Relaxed structures: P42/mnm GeO2(100) on Fm-3m PbTe(100)

5 cells of GeO2(100) on 3 of PbTe(100), with [010] along [011]; the film is strained by +4.6% and −4.0% in the plane and −0.2% along its normal. The learned potential PET-MAD placed the film on the substrate, for up to three pairs of terminations. DFT then relaxed up to 6 Å on each side of the interface, with the rest of the substrate held and the rest of the film rigid, and the same atoms of each slab alone.

The interface (40 Ge, 80 O, 21 Pb and 21 Te atoms), relaxed in r2SCAN+rVV10:
162
Lattice="4.6017 0 0 0 13.8051 0 0 0 53.76" pbc="T T F"
Te 2.296 2.303 7.109
Te 2.296 6.905 7.109
Te 2.296 11.506 7.109
Pb 4.596 0.011 7.258
Pb 4.596 4.613 7.258
Pb 4.596 9.214 7.258
Pb 2.304 2.302 10.231
Pb 2.304 6.903 10.231
Pb 2.304 11.505 10.231
Te 0 4.597 10.33
Te 0 9.199 10.33
Te 0 13.801 10.33
Pb 0 0 13.623
Te 2.301 2.301 13.623
Pb 0 4.602 13.623
Te 2.301 6.902 13.623
Pb 0 9.203 13.623
Te 2.301 11.504 13.623
Te 0 0 16.877
Pb 2.301 2.301 16.877
Te 0 4.602 16.877
Pb 2.301 6.902 16.877
Te 0 9.203 16.877
Pb 2.301 11.504 16.877
Pb 0 0 20.131
Te 2.301 2.301 20.131
Pb 0 4.602 20.131
Te 2.301 6.902 20.131
Pb 0 9.203 20.131
Te 2.301 11.504 20.131
Te 4.6 4.598 23.371
Te 4.6 9.198 23.37
Te 4.598 13.801 23.413
Pb 2.289 2.301 23.502
Pb 2.29 6.898 23.498
Pb 2.29 11.495 23.502
Pb 4.541 4.597 26.485
Pb 4.541 9.193 26.485
Pb 4.534 13.797 26.517
Te 2.3 6.897 26.64
Te 2.3 2.311 26.657
Te 2.3 11.481 26.656
O 0.072 1.342 29.311
O 0.087 4.136 29.289
O 0.063 6.883 29.328
O 0.088 9.633 29.288
O 0.072 12.426 29.311
Ge 0.62 2.739 30.281
Ge 0.619 5.509 30.318
Ge 0.619 8.259 30.316
Ge 0.621 11.03 30.281
Ge 0.619 13.787 30.335
O 1.687 1.365 31.086
O 1.683 4.121 31.077
O 1.689 6.884 31.096
O 1.681 9.646 31.078
O 1.686 12.404 31.088
O 3.898 2.745 31.596
O 3.896 5.501 31.614
O 3.897 8.266 31.612
O 3.899 11.024 31.597
O 3.895 13.787 31.622
Ge 2.989 1.366 32.469
Ge 2.989 4.121 32.464
Ge 2.989 6.884 32.474
Ge 2.99 9.647 32.463
Ge 2.99 12.403 32.468
O 2.15 2.745 33.352
O 2.15 5.5 33.354
O 2.148 8.269 33.353
O 2.15 11.023 33.351
O 2.147 13.786 33.351
O 4.452 1.364 33.767
O 4.452 4.121 33.765
O 4.45 6.884 33.769
O 4.453 9.646 33.765
O 4.451 12.404 33.768
Ge 0.688 2.741 34.663
Ge 0.688 5.503 34.663
Ge 0.688 8.263 34.663
Ge 0.688 11.024 34.663
Ge 0.688 13.786 34.663
O 1.527 1.365 35.561
O 1.527 4.126 35.561
O 1.527 6.887 35.561
O 1.527 9.648 35.561
O 1.527 12.409 35.561
O 3.828 2.746 35.961
O 3.828 5.507 35.961
O 3.828 8.268 35.961
O 3.828 11.029 35.961
O 3.828 13.79 35.961
Ge 2.989 1.361 36.859
Ge 2.989 4.122 36.859
Ge 2.989 6.883 36.859
Ge 2.989 9.644 36.859
Ge 2.989 12.405 36.859
O 2.151 2.738 37.756
O 2.151 5.499 37.756
O 2.151 8.26 37.756
O 2.151 11.021 37.756
O 2.151 13.782 37.756
O 4.452 1.358 38.156
O 4.452 4.119 38.156
O 4.452 6.88 38.156
O 4.452 9.641 38.156
O 4.452 12.402 38.156
Ge 0.688 2.741 39.053
Ge 0.688 5.503 39.053
Ge 0.688 8.263 39.053
Ge 0.688 11.024 39.053
Ge 0.688 13.786 39.053
O 1.527 1.365 39.95
O 1.527 4.126 39.95
O 1.527 6.887 39.95
O 1.527 9.648 39.95
O 1.527 12.409 39.95
O 3.828 2.746 40.35
O 3.828 5.507 40.35
O 3.828 8.268 40.35
O 3.828 11.029 40.35
O 3.828 13.79 40.35
Ge 2.989 1.361 41.248
Ge 2.989 4.122 41.248
Ge 2.989 6.883 41.248
Ge 2.989 9.644 41.248
Ge 2.989 12.405 41.248
O 2.16 2.742 42.147
O 2.16 5.503 42.147
O 2.16 8.264 42.147
O 2.16 11.025 42.147
O 2.16 13.786 42.147
O 4.463 1.361 42.551
O 4.463 4.122 42.551
O 4.463 6.883 42.551
O 4.463 9.644 42.551
O 4.463 12.405 42.551
Ge 0.69 2.741 43.446
Ge 0.69 5.502 43.446
Ge 0.69 8.263 43.446
Ge 0.69 11.024 43.446
Ge 0.69 13.785 43.446
O 1.6 1.361 44.304
O 1.6 4.122 44.304
O 1.6 6.883 44.304
O 1.6 9.644 44.304
O 1.6 12.405 44.304
O 3.989 2.742 44.815
O 3.989 5.503 44.815
O 3.989 8.264 44.815
O 3.989 11.025 44.815
O 3.989 13.786 44.815
Ge 2.922 1.36 45.611
Ge 2.922 4.121 45.611
Ge 2.922 6.882 45.611
Ge 2.922 9.643 45.611
Ge 2.922 12.404 45.611
O 2.421 2.741 46.62
O 2.421 5.502 46.62
O 2.421 8.263 46.62
O 2.421 11.024 46.62
O 2.421 13.785 46.62

The strained slab of P42/mnm GeO2(100) alone (40 Ge and 80 O atoms), relaxed in r2SCAN+rVV10:
120
Lattice="4.6017 0 0 0 13.8051 0 0 0 30.72" pbc="T T F"
O 0.076 1.362 6.706
O 0.075 4.123 6.706
O 0.075 6.885 6.706
O 0.076 9.645 6.706
O 0.077 12.406 6.705
Ge 0.58 2.743 7.711
Ge 0.58 5.504 7.712
Ge 0.58 8.265 7.712
Ge 0.581 11.026 7.711
Ge 0.581 13.787 7.711
O 1.649 1.363 8.51
O 1.647 4.123 8.511
O 1.648 6.884 8.51
O 1.648 9.645 8.51
O 1.648 12.406 8.511
O 3.861 2.743 9.016
O 3.862 5.504 9.017
O 3.861 8.265 9.016
O 3.863 11.025 9.017
O 3.862 13.787 9.017
Ge 2.954 1.362 9.873
Ge 2.953 4.123 9.873
Ge 2.953 6.884 9.873
Ge 2.953 9.645 9.874
Ge 2.954 12.406 9.873
O 2.124 2.743 10.77
O 2.124 5.504 10.77
O 2.125 8.265 10.771
O 2.125 11.026 10.77
O 2.125 13.786 10.77
O 4.424 1.362 11.175
O 4.423 4.123 11.175
O 4.424 6.884 11.175
O 4.423 9.645 11.175
O 4.423 12.406 11.175
Ge 0.659 2.742 12.069
Ge 0.659 5.503 12.069
Ge 0.659 8.264 12.069
Ge 0.659 11.025 12.069
Ge 0.659 13.786 12.069
O 1.498 1.365 12.966
O 1.498 4.126 12.966
O 1.498 6.887 12.966
O 1.498 9.648 12.966
O 1.498 12.409 12.966
O 3.798 2.746 13.366
O 3.798 5.507 13.366
O 3.798 8.268 13.366
O 3.798 11.029 13.366
O 3.798 13.79 13.366
Ge 2.96 1.361 14.264
Ge 2.96 4.122 14.264
Ge 2.96 6.883 14.264
Ge 2.96 9.644 14.264
Ge 2.96 12.405 14.264
O 2.122 2.738 15.161
O 2.122 5.499 15.161
O 2.122 8.26 15.161
O 2.122 11.021 15.161
O 2.122 13.782 15.161
O 4.422 1.358 15.561
O 4.422 4.119 15.561
O 4.422 6.88 15.561
O 4.422 9.641 15.561
O 4.422 12.402 15.561
Ge 0.659 2.742 16.457
Ge 0.659 5.503 16.457
Ge 0.659 8.264 16.457
Ge 0.659 11.025 16.457
Ge 0.659 13.786 16.457
O 1.498 1.365 17.355
O 1.498 4.126 17.355
O 1.498 6.887 17.355
O 1.498 9.648 17.355
O 1.498 12.409 17.355
O 3.798 2.746 17.755
O 3.798 5.507 17.755
O 3.798 8.268 17.755
O 3.798 11.029 17.755
O 3.798 13.79 17.755
Ge 2.96 1.361 18.652
Ge 2.96 4.122 18.652
Ge 2.96 6.883 18.652
Ge 2.96 9.644 18.652
Ge 2.96 12.405 18.652
O 2.13 2.742 19.552
O 2.13 5.503 19.552
O 2.13 8.264 19.552
O 2.13 11.025 19.552
O 2.13 13.786 19.552
O 4.433 1.361 19.956
O 4.433 4.122 19.956
O 4.433 6.883 19.956
O 4.433 9.644 19.956
O 4.433 12.405 19.956
Ge 0.661 2.741 20.851
Ge 0.661 5.502 20.851
Ge 0.661 8.263 20.851
Ge 0.661 11.024 20.851
Ge 0.661 13.785 20.851
O 1.57 1.361 21.709
O 1.57 4.122 21.709
O 1.57 6.883 21.709
O 1.57 9.644 21.709
O 1.57 12.405 21.709
O 3.959 2.742 22.22
O 3.959 5.503 22.22
O 3.959 8.264 22.22
O 3.959 11.025 22.22
O 3.959 13.786 22.22
Ge 2.893 1.36 23.016
Ge 2.893 4.121 23.016
Ge 2.893 6.882 23.016
Ge 2.893 9.643 23.016
Ge 2.893 12.404 23.016
O 2.392 2.741 24.026
O 2.392 5.502 24.026
O 2.392 8.263 24.026
O 2.392 11.024 24.026
O 2.392 13.785 24.026
